Relaxed structures: La0.5Y0.5Al0.25Sc0.75O3/Sr0.5Ca0.5Hf0.25Ti0.75O3 on CaZrO3(001)

Each layer is strained to the substrate's lattice, and an alloy is one ordered cell. In a superlattice, the layers' middles were held while the interfaces relaxed.

Bulk La0.5Y0.5Al0.25Sc0.75O3, strained in its (001) plane, started from a⁻a⁻c⁺ tilts (La0.5Y0.5Al0.25Sc0.75O3), relaxed in r2SCAN:
{"group": "P-1", "cell": {"a": 5.671, "b": 5.671, "c": 7.788, "alpha": 90.29, "beta": 90.63, "gamma": 90.0}, "sites": [["Al", "1a", 0, 0, 0], ["La", "2i", 0.0424, 0.5071, 0.7538], ["O", "2i", 0.047, 0.9124, 0.2361], ["O", "2i", 0.1949, 0.3031, 0.4513], ["O", "2i", 0.2019, 0.2759, 0.0476], ["O", "2i", 0.2907, 0.8081, 0.9469], ["O", "2i", 0.309, 0.8079, 0.5627], ["O", "2i", 0.4772, 0.3809, 0.7513], ["Sc", "1b", 0, 0, 0.5], ["Sc", "1e", 0.5, 0.5, 0], ["Sc", "1h", 0.5, 0.5, 0.5], ["Y", "2i", 0.4463, 0.0094, 0.2395]]}

Bulk La0.5Y0.5Al0.25Sc0.75O3, strained in its (001) plane, started from a⁻a⁻c⁻ tilts (La0.5Y0.5Al0.25Sc0.75O3), relaxed in r2SCAN:
{"group": "P-1", "cell": {"a": 5.671, "b": 5.671, "c": 7.86, "alpha": 90.15, "beta": 90.55, "gamma": 90.0}, "sites": [["Al", "1a", 0, 0, 0], ["La", "2i", 0.0028, 0.5004, 0.7488], ["O", "2i", 0.0273, 0.0797, 0.2325], ["O", "2i", 0.1909, 0.3085, 0.5289], ["O", "2i", 0.204, 0.7254, 0.0444], ["O", "2i", 0.2924, 0.188, 0.9549], ["O", "2i", 0.2973, 0.797, 0.437], ["O", "2i", 0.4903, 0.6092, 0.7525], ["Sc", "1b", 0, 0, 0.5], ["Sc", "1e", 0.5, 0.5, 0], ["Sc", "1h", 0.5, 0.5, 0.5], ["Y", "2i", 0.4411, 0.0028, 0.2228]]}

A superlattice of the two layers (3 Al, 6 Ca, 3 Hf, 5 La, 72 O, 8 Sc, 7 Sr, 10 Ti and 6 Y atoms), relaxed in r2SCAN:
120
Lattice="5.671 0 0 0 5.671 0 0.1045 -0.1829 46.473" pbc="T T T"
O 4.069 1.323 0.277
O 4.512 4.103 0.367
O 0.442 0.269 1.795
Y 5.567 2.547 1.771
O 2.229 2.879 1.85
La 2.899 5.41 1.843
O 4.595 3.886 3.347
O 3.96 1.069 3.486
Sc 2.853 2.792 3.857
Sc 0.014 5.643 3.859
O 1.755 4.536 4.19
O 1.114 1.71 4.379
La 2.813 0.174 5.84
O 3.531 2.649 5.829
Y 0.075 3.066 5.922
O 5.208 5.334 5.928
O 1.125 1.567 7.374
O 1.602 4.444 7.417
Sc 2.875 2.749 7.788
Al 0.039 5.585 7.788
O 4.148 1.055 8.158
O 4.625 3.932 8.201
O 0.546 0.16 9.626
Y 5.667 2.424 9.653
O 2.209 2.857 9.725
La 2.925 5.323 9.705
O 4.638 3.795 11.193
O 4.009 0.98 11.302
Sc 2.895 2.706 11.682
Sc 0.059 5.542 11.682
O 1.78 4.432 12.061
O 1.151 1.618 12.17
O 3.58 2.555 13.638
La 2.864 0.089 13.658
Y 0.122 2.988 13.71
O 5.244 5.252 13.737
O 1.163 1.478 15.154
O 1.643 4.352 15.191
Sc 2.913 2.661 15.572
Al 0.078 5.492 15.561
O 4.182 0.957 15.938
O 4.664 3.838 15.984
O 0.59 0.054 17.38
Y 5.704 2.322 17.439
O 2.254 2.769 17.502
La 2.967 5.236 17.487
O 4.658 3.689 18.971
O 4.066 0.92 19.059
Sc 0.101 5.437 19.401
Sc 2.922 2.615 19.461
O 1.723 4.247 19.846
O 1.166 1.514 19.864
Y 0.209 2.903 21.313
Sr 2.893 0.02 21.396
O 5.296 5.117 21.414
O 3.562 2.589 21.507
O 1.249 1.489 22.902
O 1.71 4.167 23.131
Hf 0.085 5.521 23.337
Ti 3.047 2.672 23.368
O 4.078 1.016 23.584
O 4.51 3.79 23.788
O 2.563 2.474 25.292
Sr 2.909 5.39 25.347
O 0.424 0.079 25.353
Ca 0.096 2.469 25.385
O 4.525 3.921 26.859
O 4.274 1.061 27.218
Ti 2.731 2.625 27.229
O 1.66 4.153 27.202
Ti 5.622 5.37 27.18
O 1.395 1.408 27.562
Ca 5.555 2.608 29.098
O 3.197 2.902 29.12
O 5.658 5.066 29.061
Sr 2.822 5.48 29.099
O 1.358 1.439 30.714
O 4.137 1.057 30.877
Ti 2.942 2.619 31.053
Hf 0.107 5.455 31.053
O 1.748 4.181 31.23
O 4.527 3.799 31.393
O 0.175 0.211 33.049
O 2.751 2.312 32.996
Sr 3.031 5.442 33.026
Ca 0.275 2.634 33.056
O 4.472 3.932 34.596
O 1.608 4.123 34.728
Ti 2.942 2.628 34.908
Ti 0.106 5.463 34.908
O 4.275 1.132 35.088
O 1.411 1.323 35.22
Ca 5.608 2.621 36.761
O 3.132 2.943 36.821
O 5.709 5.044 36.767
Sr 2.852 5.484 36.791
O 1.348 1.47 38.435
O 4.126 1.067 38.653
Ti 2.913 2.64 38.764
Hf 0.104 5.459 38.799
O 1.777 4.225 38.885
O 4.54 3.801 39.129
O 2.647 2.414 40.734
O 0.251 0.15 40.805
Ca 0.265 2.613 40.809
Sr 3.038 5.425 40.756
O 4.459 3.859 42.367
O 4.179 1.101 42.628
Ti 3.106 2.622 42.61
O 1.592 4.234 42.702
Ti 0.249 -0.09 42.755
O 1.319 1.394 42.999
Sr 2.997 -0.162 44.551
O 3.276 2.757 44.572
Ca 5.748 2.867 44.558
O 5.506 5.294 44.622
O 1.328 1.438 46.13
O 1.69 4.237 46.269
Ti 2.778 2.566 46.402
Al 0.166 5.377 46.465
